Relaxed surfaces of ThNi2Si2 (I4/mmm)

Miller indices refer to the conventional cell with roughly a = 4.1 Å, c = 9.6 Å. A slab's termination, or an adsorbate's site, needn't be the most stable one. Unless it was free, the lattice is the bulk crystal's, which may come from another functional.

A (112) slab with CO added as an adsorbate (1 C, 6 Ni, 1 O, 6 Si and 3 Th atoms), relaxed in RPBE with the first 9 atoms held:
17
Lattice="5.6165 0 0 0 5.8199 0 0 0 21.886" pbc="T T F"
Si 3.08 0 6.54
Th 4.163 2.91 7.274
Ni 1.351 1.313 7.394
Ni 1.351 4.507 7.394
Si 5.117 0 7.869
Si 1.559 2.91 9.038
Th 2.601 0 9.693
Ni 5.409 1.515 9.693
Ni 5.409 4.305 9.693
Si 3.643 2.91 10.244
Si 0.056 0 11.588
Ni 3.952 1.606 12.163
Th 1.166 2.91 12.169
Ni 3.953 4.214 12.163
Si 2.267 0 12.707
C 4.216 2.911 13.548
O 4.404 2.909 14.728

A (112) slab with CO added as an adsorbate (1 C, 6 Ni, 1 O, 6 Si and 3 Th atoms), relaxed in RPBE with the first 9 atoms held:
17
Lattice="5.6165 0 0 0 5.8199 0 0 0 21.886" pbc="T T F"
Si 3.08 0 6.54
Th 4.163 2.91 7.274
Ni 1.351 1.313 7.394
Ni 1.351 4.507 7.394
Si 5.117 0 7.869
Si 1.559 2.91 9.038
Th 2.601 0 9.693
Ni 5.409 1.515 9.693
Ni 5.409 4.305 9.693
Si 3.645 2.875 10.325
Si 0.066 0.019 11.508
Ni 3.867 4.497 11.923
Th 1.074 2.925 12.129
Ni 3.894 1.478 12.282
Si 2.118 5.767 12.771
C 4.291 2.075 13.9
O 4.472 2.369 15.017

A (112) slab (6 Ni, 6 Si and 3 Th atoms), relaxed in RPBE with the first 9 atoms held:
15
Lattice="5.6165 0 0 0 5.8199 0 0 0 21.886" pbc="T T F"
Si 3.08 0 6.54
Th 4.163 2.91 7.274
Ni 1.351 1.313 7.394
Ni 1.351 4.507 7.394
Si 5.117 0 7.869
Si 1.559 2.91 9.038
Th 2.601 0 9.693
Ni 5.409 1.515 9.693
Ni 5.409 4.305 9.693
Si 3.643 2.91 10.346
Si 0.084 0 11.516
Ni 3.848 1.315 11.994
Ni 3.848 4.505 11.995
Th 1.037 2.91 12.113
Si 2.117 0 12.855
